Relaxed point defects in Ti4GeSi7 (I212121)

Each is one defect in a periodic cell, named by the atoms that it adds and removes. Nearby atoms may have rearranged, and its site needn't be the most stable one. Unless it was free, the lattice is the bulk crystal's, which may come from another functional.

One Ti vacancy (Ge8Si56Ti31), relaxed in r2SCAN:
95
Lattice="-8.2803 -8.5534 0 8.2803 0 -9.618 16.5606 -17.1069 -19.236" pbc="T T T"
Si 17.253 -21.389 -26.455
Ge 21.418 -17.104 -26.445
Si 17.899 -19.256 -25.254
Si 13.772 -23.49 -25.204
Si 15.834 -21.361 -24.071
Si 17.302 -17.122 -24.069
Si 13.152 -21.375 -24.013
Si 19.956 -17.119 -24.015
Si 17.919 -15 -22.874
Ti 12.41 -23.524 -22.839
Ti 16.569 -19.263 -22.84
Si 13.778 -19.225 -22.841
Si 11.715 -21.384 -21.637
Ti 14.452 -21.358 -21.647
Si 13.126 -17.106 -21.637
Ge 15.851 -17.106 -21.646
Ti 18.631 -17.102 -21.646
Ge 17.27 -12.831 -21.646
Si 11.089 -23.514 -20.445
Si 15.229 -19.279 -20.399
Si 9.612 -19.211 -20.399
Ti 12.42 -19.245 -20.446
Si 13.752 -14.976 -20.445
Ti 16.561 -14.968 -20.421
Si 11.661 -17.09 -19.266
Si 8.971 -17.041 -19.274
Si 13.168 -12.845 -19.269
Ti 10.343 -21.386 -19.229
Ti 14.498 -17.104 -19.229
Si 15.821 -12.839 -19.207
Si 11.063 -19.212 -18.071
Ti 12.426 -14.971 -18.052
Si 13.791 -10.738 -18.063
Ti 8.288 -19.24 -18.039
Si 15.209 -14.97 -18.027
Si 9.631 -14.949 -18.026
Ti 6.213 -21.386 -16.832
Si 7.596 -17.113 -16.838
Ti 10.328 -17.102 -16.85
Si 8.964 -12.824 -16.838
Ge 11.711 -12.833 -16.835
Ge 13.13 -8.55 -16.835
Si 6.93 -19.238 -15.634
Ti 8.28 -14.968 -15.648
Si 11.066 -15.003 -15.616
Si 5.495 -14.934 -15.616
Si 9.63 -10.699 -15.634
Ti 12.42 -10.692 -15.616
Si 7.539 -12.815 -14.451
Si 9.007 -8.576 -14.453
Ti 6.208 -17.098 -14.427
Si 4.885 -12.818 -14.397
Ti 10.352 -12.839 -14.427
Si 11.689 -8.562 -14.395
Si 6.922 -14.937 -13.256
Si 9.663 -6.477 -13.273
Ti 4.151 -14.967 -13.221
Si 5.496 -10.675 -13.204
Ti 8.272 -10.673 -13.222
Si 11.063 -10.712 -13.223
Ti 2.109 -17.132 -12.029
Si 3.435 -12.833 -12.024
Ti 6.21 -12.835 -12.028
Si 4.845 -8.551 -12.024
Ge 7.639 -8.418 -11.915
Ge 8.922 -4.413 -11.915
Si 2.823 -14.961 -10.832
Si 1.329 -10.669 -10.809
Ti 4.14 -10.692 -10.815
Si 6.952 -10.715 -10.809
Si 5.457 -6.423 -10.832
Si 3.393 -8.539 -9.651
Si 7.59 -4.342 -9.656
Ti 2.108 -12.805 -9.617
Ti 6.173 -8.579 -9.617
Si 0.739 -8.545 -9.589
Si 4.899 -4.294 -9.648
Si 5.498 -2.171 -8.453
Ti -0.008 -10.697 -8.421
Si 2.769 -10.646 -8.445
Si 1.351 -6.413 -8.409
Ti 4.134 -6.412 -8.434
Si 6.929 -6.434 -8.408
Ti -2.048 -12.835 -7.232
Ti 2.067 -8.551 -7.214
Si -0.692 -8.548 -7.219
Ge 3.423 -4.28 -7.209
Si -1.338 -10.681 -6.018
Ti 0 -6.415 -5.996
Si 2.789 -6.447 -5.968
Ti 4.14 -2.138 -5.995
Ti -2.045 -8.539 -4.784
Ti 2.045 -4.291 -4.784
Si -1.383 -6.353 -3.655
Si 2.784 -2.155 -3.586

One Ge vacancy (Ge7Si56Ti32), relaxed in r2SCAN:
95
Lattice="-8.2803 -8.5534 0 8.2803 0 -9.618 16.5606 -17.1069 -19.236" pbc="T T T"
Si 17.243 -21.394 -26.472
Ge 21.41 -17.114 -26.464
Si 17.89 -19.26 -25.271
Si 13.768 -23.492 -25.239
Si 15.819 -21.377 -24.09
Si 17.281 -17.122 -24.102
Si 13.15 -21.372 -24.033
Si 19.958 -17.126 -24.03
Ti 12.423 -23.522 -22.866
Ti 16.56 -19.246 -22.872
Si 17.912 -15.006 -22.888
Si 13.761 -19.244 -22.844
Si 13.107 -17.112 -21.657
Ge 15.848 -17.115 -21.65
Ti 18.627 -17.111 -21.674
Ge 17.261 -12.839 -21.659
Si 11.708 -21.4 -21.644
Ti 14.472 -21.397 -21.649
Si 11.085 -23.51 -20.461
Ti 12.412 -19.247 -20.457
Si 13.763 -14.985 -20.46
Si 15.207 -19.284 -20.422
Si 9.625 -19.214 -20.428
Ti 16.56 -14.982 -20.436
Ti 10.335 -21.373 -19.253
Si 11.675 -17.1 -19.281
Ti 14.497 -17.119 -19.25
Si 13.159 -12.852 -19.279
Si 9.029 -17.1 -19.219
Si 15.815 -12.847 -19.225
Si 11.059 -19.217 -18.077
Ti 12.412 -14.977 -18.062
Si 13.712 -10.68 -18.071
Ti 8.271 -19.246 -18.048
Si 9.618 -14.968 -18.035
Si 15.214 -14.98 -18.043
Ge 11.687 -12.814 -16.862
Ti 14.481 -12.824 -16.854
Si 13.097 -8.577 -16.91
Si 7.535 -17.109 -16.848
Ti 10.335 -17.112 -16.846
Si 8.96 -12.833 -16.843
Si 6.927 -19.24 -15.658
Si 5.469 -14.985 -15.666
Si 9.627 -10.706 -15.655
Ti 8.272 -14.972 -15.646
Si 11.063 -15.004 -15.621
Ti 12.427 -10.686 -15.627
Ti 6.186 -17.112 -14.461
Si 7.529 -12.823 -14.473
Si 9.01 -8.574 -14.459
Si 4.882 -12.833 -14.418
Ti 10.336 -12.841 -14.442
Si 11.696 -8.564 -14.434
Si 6.909 -14.947 -13.281
Ti 8.272 -10.698 -13.257
Si 9.617 -6.452 -13.264
Ti 4.128 -14.975 -13.237
Si 5.469 -10.681 -13.215
Si 11.07 -10.7 -13.237
Si 3.44 -12.832 -12.036
Ti 6.197 -12.836 -12.036
Ge 7.549 -8.563 -12.031
Ti 10.351 -8.558 -12.04
Si 4.776 -8.538 -11.959
Ge 8.985 -4.274 -12.029
Si 2.786 -14.967 -10.841
Ti 4.115 -10.698 -10.825
Si 6.917 -10.732 -10.797
Si 1.391 -10.637 -10.773
Si 5.44 -6.447 -10.821
Ti 8.274 -6.424 -10.815
Si 4.869 -4.289 -9.656
Ti 2.056 -12.84 -9.629
Si 0.839 -8.55 -9.599
Ti 6.226 -8.562 -9.623
Si 7.533 -4.295 -9.597
Si 2.787 -10.648 -8.474
Ti 4.108 -6.446 -8.46
Si 5.487 -2.175 -8.459
Ti -0.009 -10.694 -8.426
Si 1.374 -6.442 -8.448
Si 6.922 -6.426 -8.424
Si -0.684 -8.554 -7.236
Ti 2.07 -8.559 -7.194
Ge 3.418 -4.294 -7.232
Ti 6.208 -4.284 -7.227
Si -1.359 -10.683 -6.029
Si 2.779 -6.451 -5.989
Ti 0 -6.424 -6.03
Ti 4.13 -2.148 -6.012
Ti -2.087 -8.552 -4.812
Ti 2.065 -4.288 -4.823
Si -1.354 -6.39 -3.645
Si 2.787 -2.151 -3.619

One Si vacancy (Ge8Si55Ti32), relaxed in r2SCAN:
95
Lattice="-8.2803 -8.5534 0 8.2803 0 -9.618 16.5606 -17.1069 -19.236" pbc="T T T"
Si 17.251 -21.384 -26.456
Ge 21.41 -17.1 -26.458
Si 17.902 -19.258 -25.254
Si 13.773 -23.486 -25.214
Si 17.299 -17.12 -24.073
Si 13.166 -21.37 -24.013
Si 15.857 -21.397 -24.049
Si 19.965 -17.114 -24.016
Ti 16.556 -19.24 -22.854
Si 17.914 -15.002 -22.872
Ti 12.429 -23.521 -22.84
Si 13.766 -19.236 -22.829
Si 11.73 -21.389 -21.639
Si 13.112 -17.109 -21.64
Ge 15.847 -17.105 -21.636
Ge 17.273 -12.828 -21.64
Si 11.075 -23.513 -20.444
Si 15.21 -19.281 -20.408
Si 9.633 -19.203 -20.409
Ti 12.423 -19.248 -20.442
Si 13.762 -14.978 -20.446
Ti 16.563 -14.969 -20.421
Si 11.675 -17.087 -19.286
Si 13.161 -12.846 -19.272
Ti 10.347 -21.377 -19.237
Si 9.018 -17.093 -19.198
Ti 14.49 -17.115 -19.236
Si 15.813 -12.839 -19.209
Si 11.076 -19.215 -18.061
Ti 12.408 -14.967 -18.062
Si 13.782 -10.724 -18.063
Ti 8.284 -19.244 -18.031
Si 9.628 -14.962 -18.025
Si 15.205 -14.978 -18.042
Ti 6.22 -21.388 -16.829
Si 7.581 -17.107 -16.83
Ti 10.343 -17.108 -16.83
Si 8.97 -12.83 -16.832
Ge 11.708 -12.829 -16.827
Ge 13.134 -8.549 -16.825
Si 6.935 -19.244 -15.629
Ti 8.282 -14.968 -15.631
Si 11.069 -15.002 -15.6
Si 5.488 -14.932 -15.597
Si 9.614 -10.685 -15.627
Ti 12.414 -10.685 -15.608
Si 7.541 -12.817 -14.463
Si 9.04 -8.566 -14.471
Ti 6.211 -17.097 -14.424
Si 4.881 -12.816 -14.397
Ti 10.347 -12.839 -14.429
Si 11.652 -8.55 -14.375
Si 6.951 -14.934 -13.254
Ti 4.171 -14.969 -13.22
Si 5.487 -10.683 -13.224
Ti 8.276 -10.697 -13.244
Si 11.076 -10.71 -13.213
Ge 7.605 -8.514 -12.057
Si 3.422 -12.844 -12.043
Ti 6.207 -12.832 -12.026
Si 4.84 -8.554 -12.023
Ti 10.333 -8.546 -12.041
Ge 9.017 -4.319 -12.049
Si 2.746 -14.945 -10.893
Si 1.334 -10.686 -10.816
Ti 4.136 -10.698 -10.828
Si 6.93 -10.713 -10.8
Si 5.49 -6.424 -10.829
Ti 8.269 -6.413 -10.775
Si 3.403 -8.541 -9.654
Ti 2.079 -12.824 -9.609
Ti 6.216 -8.554 -9.619
Si 0.743 -8.547 -9.596
Si 4.872 -4.295 -9.64
Si 7.55 -4.285 -9.594
Si 2.784 -10.659 -8.451
Ti -0.007 -10.693 -8.414
Si 1.346 -6.409 -8.408
Ti 4.127 -6.416 -8.421
Si 6.923 -6.417 -8.395
Si 5.489 -2.172 -8.446
Ti -2.067 -12.827 -7.215
Si -0.683 -8.556 -7.217
Ti 2.076 -8.556 -7.225
Ge 3.419 -4.294 -7.187
Si -1.348 -10.681 -6.023
Ti -0.016 -6.415 -6.038
Ti 4.142 -2.137 -5.996
Si 2.708 -6.475 -5.885
Ti -2.065 -8.541 -4.812
Ti 2.049 -4.278 -4.796
Si -1.302 -6.377 -3.637
Si 2.795 -2.135 -3.603
Ti -6.207 -8.55 -2.403
Ti -2.076 -4.28 -2.401
